Relaxed structures: Sr4FeSbO8

One point defect at a time was put into Sr4FeSbO8: O vacancy (next to 1 Fe); Sr vacancy (site 2 of 2). The perfect cell has 28 atoms. Its lattice was held, and the atoms relaxed.

Sr4FeSbO8 (Cmmm), spin-polarized, not the ground state, relaxed in r2SCAN+rVV10:
{"group": "Cmmm", "cell": {"a": 5.581, "b": 12.553, "c": 5.578}, "sites": [["Fe", "2a", 0, 0, 0], ["O", "4i", 0, 0.161, 0], ["O", "4j", 0, 0.3399, 0.5], ["O", "8o", 0.2482, 0.5, 0.2536], ["Sb", "2c", 0, 0.5, 0.5], ["Sr", "4i", 0, 0.3531, 0], ["Sr", "4j", 0, 0.1445, 0.5]]}

A neutral O vacancy (next to 1 Fe) in Sr4FeSbO8 (Cmmm), 28-atom cell, spin-polarized, not the ground state, relaxed in r2SCAN:
27
Lattice="-2.8017 6.2896 0 5.6034 0 -5.6006 -5.6034 0 -5.6006" pbc="T T T"
O -1.405 0.033 -9.79
Sb -2.803 0.017 -8.404
O -2.797 2.028 -8.423
O -0.005 4.281 -8.425
Sr -2.801 4.474 -8.4
Sr 0 1.799 -8.255
O -1.434 0.003 -7.033
O -4.191 0.08 -7.01
O -1.382 6.267 -7.039
Sr -2.67 1.822 -5.601
Sr 2.667 1.8 -5.601
O 0.006 2.071 -5.601
O -2.847 4.202 -5.601
O 2.889 4.177 -5.601
Sr -0.018 4.486 -5.601
Sr -5.611 4.561 -5.601
Fe -2.806 6.199 -5.601
Fe 2.801 6.166 -5.601
O -1.434 0.003 -4.168
O -4.191 0.08 -4.191
O -1.382 6.267 -4.162
Sr 0 1.799 -2.947
Sb -2.803 0.017 -2.797
O -2.797 2.028 -2.779
O -0.005 4.281 -2.777
Sr -2.801 4.474 -2.801
O -1.405 0.033 -1.412

A neutral O vacancy (next to 1 Fe) in Sr4FeSbO8 (Cmmm), 28-atom cell, spin-polarized, not the ground state, relaxed in PBEsol:
27
Lattice="-2.7986 6.2406 0 5.5972 0 -5.5928 -5.5972 0 -5.5928" pbc="T T T"
O -1.396 0.034 -9.795
O -2.784 2.036 -8.416
O -0.007 4.226 -8.402
Sr -2.793 4.447 -8.399
Sr -0.002 1.779 -8.233
O -4.198 0.096 -6.998
O -4.223 6.237 -7.012
O -1.396 6.223 -7.019
Sr -2.674 1.798 -5.593
Sr 2.652 1.783 -5.593
O 0.006 2.06 -5.593
O 2.992 4.123 -5.593
O -2.809 4.169 -5.593
Sr -5.64 4.543 -5.593
Sr -0.073 4.454 -5.593
Fe -2.807 6.137 -5.593
Fe 2.775 6.094 -5.593
O -4.198 0.096 -4.187
O -4.223 6.237 -4.174
O -1.396 6.223 -4.166
Sr -0.002 1.779 -2.953
Sb -2.801 0.019 -2.791
Sb 2.796 0.019 -2.801
O -2.784 2.036 -2.769
O -0.007 4.226 -2.783
Sr -2.793 4.447 -2.787
O -1.396 0.034 -1.39

A neutral O vacancy (next to 1 Fe) in Sr4FeSbO8 (Cmmm), 28-atom cell, spin-polarized, not the ground state, relaxed in r2SCAN+rVV10:
27
Lattice="-2.7906 6.2764 0 5.5813 0 -5.5781 -5.5813 0 -5.5781" pbc="T T T"
O -1.398 0.038 -9.751
Sb -2.792 0.017 -8.37
O -2.787 2.027 -8.387
O -0.004 4.269 -8.39
Sr -2.791 4.464 -8.366
Sr 0 1.798 -8.226
O -1.425 0.002 -7.002
O -4.176 0.078 -6.981
O -1.378 6.253 -7.008
Sr -2.661 1.818 -5.578
Sr 2.66 1.796 -5.578
O 0.005 2.067 -5.578
O -2.837 4.191 -5.578
O 2.866 4.169 -5.578
Sr -5.583 4.543 -5.578
Sr -0.013 4.475 -5.578
Fe -2.794 6.188 -5.578
Fe 2.791 6.155 -5.578
O -1.425 0.002 -4.154
O -4.176 0.078 -4.176
O -1.378 6.253 -4.149
Sr 0 1.798 -2.931
Sb -2.792 0.017 -2.786
O -2.787 2.027 -2.769
O -0.004 4.269 -2.767
Sr -2.791 4.464 -2.791
O -1.398 0.038 -1.405

A neutral Sr vacancy (site 2 of 2) in Sr4FeSbO8 (Cmmm), 28-atom cell, spin-polarized, not the ground state, relaxed in r2SCAN:
27
Lattice="-2.8017 6.2896 0 5.6034 0 -5.6006 -5.6034 0 -5.6006" pbc="T T T"
Sb -2.768 0.005 -8.401
Sb 2.757 0.09 -8.401
O -2.991 1.986 -8.401
O -0.097 4.418 -8.401
Sr -2.764 4.535 -8.401
O 1.4 6.236 -7.006
O 1.454 0.059 -6.913
O -4.269 6.278 -6.929
O -5.602 1.847 -5.778
O -2.797 4.403 -5.656
Sr -0.004 4.445 -5.669
Fe -5.603 0.042 -5.589
Fe 0.001 0.042 -5.613
Sr -2.788 1.821 -5.648
Sr 2.815 1.821 -5.553
Sr -5.608 4.445 -5.532
O 2.806 4.403 -5.545
O 0.002 1.847 -5.423
O -4.15 0.059 -4.288
O 1.335 6.278 -4.273
O -4.204 6.236 -4.196
O -1.398 6.181 -4.18
Sr 0.021 1.788 -2.8
O -2.598 2.037 -2.8
O 0.091 4.285 -2.8
Sr -2.866 4.479 -2.8
O -1.398 6.181 -1.421

A neutral Sr vacancy (site 2 of 2) in Sr4FeSbO8 (Cmmm), 28-atom cell, spin-polarized, not the ground state, relaxed in PBEsol:
27
Lattice="-2.7986 6.2406 0 5.5972 0 -5.5928 -5.5972 0 -5.5928" pbc="T T T"
Sb -2.761 0.009 -8.389
Sb 2.75 0.091 -8.389
O -2.999 1.995 -8.389
O -0.119 4.365 -8.389
Sr -2.764 4.509 -8.389
O 1.404 6.168 -6.991
O 1.45 0.07 -6.886
O -4.26 6.236 -6.904
O -5.601 1.832 -5.784
O -2.79 4.367 -5.654
Sr -0.007 4.416 -5.657
Fe -5.597 0.037 -5.587
Fe 0 0.037 -5.598
Sr -2.783 1.807 -5.642
Sr 2.814 1.807 -5.544
Sr -5.605 4.416 -5.528
O 2.807 4.367 -5.532
O -0.004 1.832 -5.402
O -4.147 0.07 -4.299
O 1.337 6.236 -4.282
O -1.402 6.121 -4.178
O -4.193 6.168 -4.195
Sr 0.022 1.77 -2.796
O -2.577 2.042 -2.796
O 0.107 4.234 -2.796
Sr -2.86 4.452 -2.796
O -1.402 6.121 -1.415

A neutral Sr vacancy (site 2 of 2) in Sr4FeSbO8 (Cmmm), 28-atom cell, spin-polarized, not the ground state, relaxed in r2SCAN+rVV10:
27
Lattice="-2.7906 6.2764 0 5.5813 0 -5.5781 -5.5813 0 -5.5781" pbc="T T T"
Sb -2.756 0.008 -8.367
Sb 2.746 0.088 -8.367
O -2.975 1.988 -8.367
O -0.09 4.4 -8.367
Sr -2.752 4.52 -8.367
O 1.395 6.227 -6.976
O 1.444 0.054 -6.886
O -4.248 6.263 -6.9
O -5.579 1.85 -5.751
Fe -5.581 0.043 -5.567
Fe 0.001 0.043 -5.59
Sr -2.778 1.823 -5.622
O -2.787 4.388 -5.628
Sr -0.003 4.429 -5.645
Sr 2.803 1.823 -5.534
Sr -5.585 4.429 -5.511
O 2.794 4.388 -5.528
O 0.002 1.85 -5.405
O -4.137 0.054 -4.27
O 1.333 6.263 -4.256
O -4.186 6.227 -4.18
O -1.394 6.173 -4.165
Sr 0.02 1.787 -2.789
O -2.592 2.035 -2.789
O 0.085 4.273 -2.789
Sr -2.854 4.466 -2.789
O -1.394 6.173 -1.413
